Relaxed surfaces of Ru5Hf2Ga2 (P3m1)

Miller indices refer to the conventional cell with roughly a = 4.4 Å, c = 8.1 Å. A slab's termination, or an adsorbate's site, needn't be the most stable one. Unless it was free, the lattice is the bulk crystal's, which may come from another functional.

A (11-20) slab with N added as an adsorbate (16 Ga, 16 Hf, 1 N and 40 Ru atoms), relaxed in RPBE with the first 36 atoms held:
73
Lattice="7.6679 0 0 0 16.5829 0 0 0 21.6406" pbc="T T F"
Ga 6.41 0.861 6.099
Hf 3.859 2.583 6.101
Ga 6.41 9.153 6.099
Hf 3.859 10.874 6.101
Ga 3.847 5.612 6.215
Hf 1.276 7.471 6.238
Ga 3.847 13.904 6.215
Hf 1.276 15.762 6.238
Ru 3.924 8.241 6.303
Ru 3.924 16.532 6.303
Ru 1.174 2.018 6.393
Ru 6.4 3.648 6.387
Ru 6.412 6.382 6.376
Ru 1.174 10.31 6.393
Ru 6.4 11.94 6.387
Ru 6.412 14.673 6.376
Ru 1.19 4.672 6.465
Ru 1.19 12.963 6.465
Ru 2.665 3.692 8.224
Ru 2.665 11.983 8.224
Ru 0.001 0.069 8.44
Ga 2.554 0.891 8.414
Ru 5.086 1.882 8.356
Ru 2.521 6.393 8.429
Ru 0.001 8.361 8.44
Ga 2.554 9.182 8.414
Ru 5.086 10.173 8.356
Ru 2.521 14.685 8.429
Ru 5.122 4.611 8.476
Ga 7.636 5.684 8.522
Hf 5.109 7.407 8.486
Ru 5.122 12.902 8.476
Ga 7.636 13.976 8.522
Hf 5.109 15.699 8.486
Hf 7.659 2.777 8.569
Hf 7.659 11.068 8.569
Hf 3.764 2.793 10.548
Ga 3.784 5.689 10.608
Hf 3.827 11.063 10.569
Ga 3.843 13.978 10.629
Hf 1.3 15.682 10.645
Ru 3.858 0.089 10.736
Ga 6.382 0.895 10.658
Ru 1.253 4.587 10.653
Ru 6.344 6.358 10.717
Hf 1.265 7.391 10.65
Ru 3.83 8.357 10.699
Ga 6.388 9.169 10.724
Ru 1.302 12.897 10.655
Ru 6.378 14.71 10.737
Ru 1.252 10.159 10.786
Ru 1.2 1.84 10.851
Ru 6.512 11.985 10.921
Ru 6.45 3.633 10.964
Ru 2.499 3.678 12.749
Ru 4.959 4.698 12.685
Ru 4.999 10.29 12.747
Ru 5.044 12.936 12.703
Ru 4.848 2.141 12.835
Ru 2.567 6.383 12.763
Ru 0.093 8.216 12.835
Ru 2.572 11.955 12.754
Ru 2.579 14.622 12.76
Ga 0.002 5.587 12.93
Hf 5.105 7.488 12.906
Ga 7.665 13.809 12.907
Ru 0.245 16.356 12.938
Ga 2.574 0.87 13.032
Ga 2.57 9.147 13.039
Hf 0.023 10.836 13.043
Hf 5.134 15.772 12.952
Hf 7.651 2.552 13.126
N 6.314 0.929 13.551

A (11-20) slab with N added as an adsorbate (16 Ga, 16 Hf, 1 N and 40 Ru atoms), relaxed in RPBE with the first 36 atoms held:
73
Lattice="7.6679 0 0 0 16.5829 0 0 0 21.6406" pbc="T T F"
Ga 6.41 0.861 6.099
Hf 3.859 2.583 6.101
Ga 6.41 9.153 6.099
Hf 3.859 10.874 6.101
Ga 3.847 5.612 6.215
Hf 1.276 7.471 6.238
Ga 3.847 13.904 6.215
Hf 1.276 15.762 6.238
Ru 3.924 8.241 6.303
Ru 3.924 16.532 6.303
Ru 1.174 2.018 6.393
Ru 6.4 3.648 6.387
Ru 6.412 6.382 6.376
Ru 1.174 10.31 6.393
Ru 6.4 11.94 6.387
Ru 6.412 14.673 6.376
Ru 1.19 4.672 6.465
Ru 1.19 12.963 6.465
Ru 2.665 3.692 8.224
Ru 2.665 11.983 8.224
Ru 0.001 0.069 8.44
Ga 2.554 0.891 8.414
Ru 5.086 1.882 8.356
Ru 2.521 6.393 8.429
Ru 0.001 8.361 8.44
Ga 2.554 9.182 8.414
Ru 5.086 10.173 8.356
Ru 2.521 14.685 8.429
Ru 5.122 4.611 8.476
Ga 7.636 5.684 8.522
Hf 5.109 7.407 8.486
Ru 5.122 12.902 8.476
Ga 7.636 13.976 8.522
Hf 5.109 15.699 8.486
Hf 7.659 2.777 8.569
Hf 7.659 11.068 8.569
Hf 3.802 2.783 10.62
Ru 1.287 4.617 10.586
Ga 3.807 5.699 10.632
Hf 1.278 7.406 10.64
Hf 3.831 11.074 10.562
Ga 3.801 13.979 10.625
Hf 1.268 15.703 10.649
Ru 3.823 0.074 10.694
Ga 6.368 0.896 10.715
Ru 6.357 6.414 10.727
Ru 3.845 8.363 10.726
Ga 6.402 9.196 10.717
Ru 1.292 12.911 10.669
Ru 6.351 14.693 10.708
Ru 1.231 1.88 10.763
Ru 6.464 3.702 10.819
Ru 1.267 10.172 10.778
Ru 6.51 11.993 10.916
Ru 5.024 10.335 12.743
Ru 2.584 11.956 12.749
Ru 5.036 12.974 12.681
Ru 4.996 1.947 12.757
Ru 2.476 3.639 12.846
Ru 5.101 4.764 12.763
Ru 0.15 8.255 12.834
Ru 2.552 14.679 12.764
Ru 0.057 16.523 12.825
Ga 0.066 5.608 12.855
Ru 2.681 6.409 12.877
Hf 5.208 7.58 12.936
Ga 7.661 13.907 12.929
Hf 5.09 15.759 12.905
Ga 2.539 0.871 13.027
Hf 7.632 2.588 12.988
Hf 0.062 10.886 13.037
Ga 2.616 9.18 13.065
N 3.54 4.926 13.819

A (11-20) slab (16 Ga, 16 Hf and 40 Ru atoms), relaxed in RPBE with the first 36 atoms held:
72
Lattice="7.6679 0 0 0 16.5829 0 0 0 21.6406" pbc="T T F"
Ga 6.41 0.861 6.099
Hf 3.859 2.583 6.101
Ga 6.41 9.153 6.099
Hf 3.859 10.874 6.101
Ga 3.847 5.612 6.215
Hf 1.276 7.471 6.238
Ga 3.847 13.904 6.215
Hf 1.276 15.762 6.238
Ru 3.924 8.241 6.303
Ru 3.924 16.532 6.303
Ru 1.174 2.018 6.393
Ru 6.4 3.648 6.387
Ru 6.412 6.382 6.376
Ru 1.174 10.31 6.393
Ru 6.4 11.94 6.387
Ru 6.412 14.673 6.376
Ru 1.19 4.672 6.465
Ru 1.19 12.963 6.465
Ru 2.665 3.692 8.224
Ru 2.665 11.983 8.224
Ru 0.001 0.069 8.44
Ga 2.554 0.891 8.414
Ru 5.086 1.882 8.356
Ru 2.521 6.393 8.429
Ru 0.001 8.361 8.44
Ga 2.554 9.182 8.414
Ru 5.086 10.173 8.356
Ru 2.521 14.685 8.429
Ru 5.122 4.611 8.476
Ga 7.636 5.684 8.522
Hf 5.109 7.407 8.486
Ru 5.122 12.902 8.476
Ga 7.636 13.976 8.522
Hf 5.109 15.699 8.486
Hf 7.659 2.777 8.569
Hf 7.659 11.068 8.569
Hf 3.822 2.776 10.57
Ga 3.8 5.683 10.619
Hf 3.823 11.067 10.571
Ga 3.801 13.974 10.62
Ru 3.833 0.069 10.699
Ga 6.387 0.889 10.727
Ru 1.286 4.61 10.666
Ru 6.353 6.391 10.711
Hf 1.274 7.406 10.654
Ru 3.833 8.36 10.7
Ga 6.387 9.18 10.727
Ru 1.287 12.902 10.667
Ru 6.353 14.684 10.712
Hf 1.275 15.698 10.654
Ru 1.25 1.88 10.785
Ru 1.25 10.171 10.786
Ru 6.495 3.688 10.917
Ru 6.498 11.982 10.919
Ru 5.004 2.015 12.747
Ru 5.019 4.669 12.677
Ru 5.005 10.308 12.747
Ru 5.02 12.961 12.678
Ru 2.563 3.641 12.757
Ru 2.575 6.38 12.766
Ru 0.091 8.239 12.837
Ru 2.565 11.936 12.755
Ru 2.574 14.672 12.765
Ru 0.09 16.53 12.835
Ga 0.009 5.611 12.924
Hf 5.108 7.47 12.901
Ga 0.008 13.904 12.926
Hf 5.107 15.764 12.901
Ga 2.573 0.859 13.045
Hf 0.024 2.583 13.041
Ga 2.575 9.149 13.045
Hf 0.024 10.872 13.042

A (11-20) slab (20 Ga, 20 Hf and 50 Ru atoms), relaxed in r2SCAN:
90
Lattice="7.5658 0 0 0 16.3597 0 0 0 23.7362" pbc="T T F"
Ga 2.541 0.85 7.403
Hf 0.013 2.569 7.372
Ga 7.547 5.575 7.447
Ga 2.541 9.03 7.403
Hf 0.013 10.749 7.372
Ga 7.547 13.755 7.447
Hf 5.045 7.352 7.489
Hf 5.045 15.532 7.489
Ru 4.962 1.969 7.633
Ru 2.521 3.602 7.647
Ru 0.088 8.158 7.562
Ru 4.962 10.149 7.633
Ru 2.521 11.782 7.647
Ru 0.088 16.338 7.562
Ru 4.979 4.591 7.723
Ru 2.537 6.282 7.653
Ru 4.979 12.771 7.723
Ru 2.537 14.461 7.653
Ru 6.423 3.652 9.491
Ru 6.423 11.832 9.491
Ga 6.322 0.876 9.632
Ga 6.322 9.056 9.632
Ru 3.799 0.037 9.673
Ru 1.25 1.882 9.661
Ru 1.258 4.56 9.656
Ru 6.297 6.318 9.666
Hf 1.258 7.319 9.695
Ru 3.799 8.217 9.673
Ru 1.25 10.061 9.661
Ru 1.258 12.74 9.656
Ru 6.297 14.498 9.666
Hf 1.258 15.499 9.695
Hf 3.797 2.711 9.755
Ga 3.792 5.579 9.77
Hf 3.797 10.891 9.755
Ga 3.792 13.759 9.77
Ru 7.544 0.057 11.868
Ga 2.496 0.881 11.868
Ru 5.053 1.822 11.868
Hf 7.523 2.711 11.868
Ru 2.42 3.661 11.868
Ru 5.076 4.564 11.868
Ga 7.515 5.572 11.868
Ru 2.491 6.312 11.868
Hf 5.042 7.281 11.868
Ru 7.544 8.237 11.868
Ga 2.496 9.061 11.868
Ru 5.053 10.002 11.868
Hf 7.523 10.891 11.868
Ru 2.42 11.841 11.868
Ru 5.076 12.743 11.868
Ga 7.515 13.752 11.868
Ru 2.491 14.492 11.868
Hf 5.042 15.461 11.868
Hf 3.797 2.711 13.981
Ga 3.792 5.579 13.966
Hf 1.258 7.319 14.041
Hf 3.797 10.891 13.981
Ga 3.792 13.759 13.966
Hf 1.258 15.499 14.041
Ru 3.799 0.037 14.063
Ga 6.322 0.876 14.104
Ru 1.25 1.882 14.076
Ru 1.258 4.56 14.081
Ru 6.297 6.318 14.071
Ru 3.799 8.217 14.063
Ga 6.322 9.056 14.104
Ru 1.25 10.061 14.076
Ru 1.258 12.74 14.081
Ru 6.297 14.498 14.071
Ru 6.423 3.652 14.245
Ru 6.423 11.832 14.245
Ru 4.979 4.591 16.013
Ru 4.979 12.771 16.013
Ru 4.962 1.969 16.103
Ru 2.521 3.602 16.089
Ru 2.537 6.282 16.084
Ru 4.962 10.149 16.103
Ru 2.521 11.782 16.089
Ru 2.537 14.461 16.084
Hf 5.045 7.352 16.248
Ru 0.088 8.158 16.174
Hf 5.045 15.532 16.248
Ru 0.088 16.338 16.174
Ga 2.541 0.85 16.333
Ga 7.547 5.575 16.29
Ga 2.541 9.03 16.333
Ga 7.547 13.755 16.29
Hf 0.013 2.569 16.364
Hf 0.013 10.749 16.364

A (01-13) slab (20 Ga, 20 Hf and 50 Ru atoms), relaxed in r2SCAN with the first 18 atoms held:
90
Lattice="4.3681 0 0 0 27.9787 0 0 0 23.9655" pbc="T T F"
Ga 0 9.382 11.924
Ga 2.184 23.371 11.924
Ru 0 0.019 11.974
Ga 2.184 1.538 12.024
Ru 0 3.132 11.968
Hf 2.184 4.641 12.031
Ru 0 6.239 11.971
Ru 2.184 7.786 11.981
Ru 2.184 10.851 12.042
Hf 0 12.446 11.986
Ru 2.184 14.009 11.974
Ga 0 15.527 12.024
Ru 2.184 17.122 11.968
Hf 0 18.63 12.031
Ru 2.184 20.228 11.971
Ru 0 21.775 11.981
Ru 0 24.841 12.042
Hf 2.184 26.435 11.986
Ga 0 3.179 7.209
Ga 2.184 17.168 7.209
Hf 0 6.22 7.536
Ga 0 9.359 7.535
Hf 0 12.5 7.54
Hf 2.184 20.209 7.536
Ga 2.184 23.349 7.535
Hf 2.184 26.489 7.54
Ru 0 0.325 7.634
Ru 2.184 7.888 7.619
Ru 2.184 10.885 7.636
Ru 2.184 14.315 7.634
Ru 0 21.878 7.619
Ru 0 24.874 7.636
Ru 2.184 1.727 7.67
Ru 2.184 4.463 7.717
Ru 0 15.717 7.67
Ru 0 18.453 7.717
Ga 2.184 6.29 9.649
Ga 0 20.279 9.649
Ru 2.184 0.047 9.728
Ru 0 10.977 9.742
Ga 2.184 12.476 9.739
Ru 0 14.037 9.728
Ru 2.184 24.966 9.742
Ga 0 26.465 9.739
Hf 0 1.587 9.836
Ru 2.184 3.163 9.844
Ru 0 4.734 9.774
Ru 0 7.731 9.789
Hf 2.184 9.368 9.774
Hf 2.184 15.576 9.836
Ru 0 17.152 9.844
Ru 2.184 18.723 9.774
Ru 2.184 21.72 9.789
Hf 0 23.357 9.774
Ga 2.184 12.416 14.14
Ga 0 26.406 14.14
Hf 0 1.511 14.21
Ru 2.184 3.11 14.219
Ru 2.184 6.183 14.187
Hf 0 7.706 14.2
Ru 0 10.847 14.209
Ru 0 13.928 14.192
Hf 2.184 15.5 14.21
Ru 0 17.099 14.219
Ru 0 20.173 14.187
Hf 2.184 21.695 14.2
Ru 2.184 24.836 14.209
Ru 2.184 27.917 14.192
Ga 0 4.607 14.285
Ru 2.184 9.411 14.282
Ga 2.184 18.596 14.285
Ru 0 23.401 14.282
Ru 0 12.345 16.236
Ru 2.184 26.335 16.236
Ru 0 2.949 16.336
Ru 0 6.29 16.31
Ru 0 9.292 16.264
Ru 2.184 13.78 16.268
Ru 2.184 16.938 16.336
Ru 2.184 20.28 16.31
Ru 2.184 23.282 16.264
Ru 0 27.769 16.268
Hf 2.184 4.61 16.413
Hf 0 18.6 16.413
Ga 2.184 1.371 16.464
Ga 0 15.361 16.464
Ga 2.184 7.735 16.563
Hf 2.184 10.764 16.632
Ga 0 21.725 16.563
Hf 0 24.753 16.632

A (10-10) slab (12 Ga, 12 Hf and 30 Ru atoms), relaxed in r2SCAN with the first 18 atoms held:
54
Lattice="4.3681 0 0 0 16.3597 0 0 0 25.0877" pbc="T T F"
Ru 2.184 0.033 11.283
Hf 2.184 2.689 11.283
Ga 2.184 5.548 11.283
Ru 2.184 8.213 11.283
Hf 2.184 10.869 11.283
Ga 2.184 13.728 11.283
Ga 0 0.88 12.544
Ru 0 3.672 12.544
Ru 0 6.312 12.544
Ga 0 9.06 12.544
Ru 0 11.852 12.544
Ru 0 14.492 12.544
Ru 2.184 1.858 13.805
Ru 2.184 4.568 13.805
Hf 2.184 7.289 13.805
Ru 2.184 10.038 13.805
Ru 2.184 12.748 13.805
Hf 2.184 15.469 13.805
Hf 0 2.504 7.558
Hf 0 10.684 7.558
Ga 0 5.444 7.67
Ru 0 8.065 7.658
Ga 0 13.624 7.67
Ru 0 16.245 7.658
Ga 2.184 0.864 8.649
Ga 2.184 9.044 8.649
Ru 2.184 3.695 8.705
Ru 2.184 11.875 8.705
Ru 2.184 6.353 8.766
Ru 2.184 14.533 8.766
Ru 0 1.852 9.991
Hf 0 7.273 10.049
Ru 0 10.032 9.991
Hf 0 15.453 10.049
Ru 0 4.557 10.108
Ru 0 12.736 10.108
Hf 0 2.758 15.031
Ga 0 5.599 14.96
Hf 0 10.938 15.031
Ga 0 13.779 14.96
Ru 0 0.037 15.118
Ru 0 8.217 15.118
Ga 2.184 0.873 16.446
Ru 2.184 6.255 16.363
Ga 2.184 9.053 16.446
Ru 2.184 14.434 16.363
Ru 2.184 3.564 16.516
Ru 2.184 11.744 16.516
Ru 0 4.607 17.218
Ru 0 12.787 17.218
Ru 0 2.009 17.413
Ru 0 10.189 17.413
Hf 0 7.354 17.535
Hf 0 15.533 17.535

A (0001) slab (4 Ga, 4 Hf and 10 Ru atoms, net moment 0.8 μB), relaxed in r2SCAN with the first 8 atoms held:
18
Lattice="4.3681 0 0 -2.184 3.7829 0 0 0 30.3799" pbc="T T F"
Ru 2.184 1.261 11.99
Hf 0 0 12.821
Ru 0 2.522 13.804
Ru 2.184 1.261 14.7
Ga 0 0 15.68
Ru 0 2.522 16.444
Hf 2.184 1.261 17.421
Ru 0 0 18.344
Ga 0 0 7.59
Ru 0 2.522 8.337
Hf 2.184 1.261 9.184
Ru 0 0 10.207
Ga 0 2.522 10.992
Ga 0 2.522 19.188
Ru 2.184 1.261 20.146
Hf 0 0 21.057
Ru 0 2.522 21.941
Ru 2.184 1.261 22.726

A (01-12) slab (16 Ga, 16 Hf and 40 Ru atoms), relaxed in r2SCAN with the first 28 atoms held:
72
Lattice="4.3681 0 0 0 22.2846 0 0 0 25.7583" pbc="T T F"
Hf 0 1.106 10.901
Hf 0 12.248 10.901
Ru 2.184 2.684 11.159
Ru 2.184 13.826 11.159
Ru 0 4.198 11.476
Ru 0 15.341 11.476
Ga 2.184 5.774 11.736
Ga 2.184 16.916 11.736
Ru 0 7.191 12.143
Ru 0 18.333 12.143
Hf 2.184 8.765 12.405
Hf 2.184 19.907 12.405
Ru 0 10.299 12.704
Ru 0 21.441 12.704
Ga 2.184 0.635 13.054
Ga 2.184 11.777 13.054
Ru 0 2.209 13.316
Ru 0 13.351 13.316
Hf 2.184 3.675 13.678
Hf 2.184 14.817 13.678
Ru 0 5.253 13.936
Ru 0 16.395 13.936
Ru 2.184 6.767 14.253
Ru 2.184 17.909 14.253
Ga 0 8.343 14.513
Ga 0 19.485 14.513
Ru 2.184 9.759 14.92
Ru 2.184 20.902 14.92
Ga 2.184 6.682 7.634
Ga 2.184 17.824 7.634
Ru 0 8.176 7.894
Ru 0 19.318 7.894
Hf 2.184 9.737 8.1
Hf 2.184 20.879 8.1
Ru 0 0.297 8.502
Ru 0 11.439 8.502
Ga 0 3.249 8.749
Ga 0 14.392 8.749
Ru 2.184 1.701 8.781
Ru 2.184 12.843 8.781
Ru 2.184 4.52 9.385
Ru 2.184 15.663 9.385
Hf 0 6.129 9.523
Hf 0 17.272 9.523
Ru 2.184 7.769 9.952
Ru 2.184 18.912 9.952
Ga 0 9.227 10.247
Ga 0 20.369 10.247
Ru 2.184 10.795 10.516
Ru 2.184 21.937 10.516
Hf 0 0.152 15.183
Hf 0 11.295 15.183
Ru 2.184 1.705 15.491
Ru 2.184 12.847 15.491
Ga 0 3.182 15.822
Ga 0 14.325 15.822
Ru 2.184 4.764 16.114
Ru 2.184 15.907 16.114
Hf 0 6.188 16.554
Ru 2.184 7.862 16.587
Hf 0 17.33 16.554
Ru 2.184 19.005 16.587
Ru 0 9.226 16.9
Ru 0 20.369 16.9
Ga 2.184 10.694 17.416
Ga 2.184 21.836 17.416
Ru 0 1.12 17.544
Ru 0 12.262 17.544
Hf 2.184 2.672 17.891
Hf 2.184 13.814 17.891
Ru 0 4.15 18.176
Ru 0 15.292 18.176
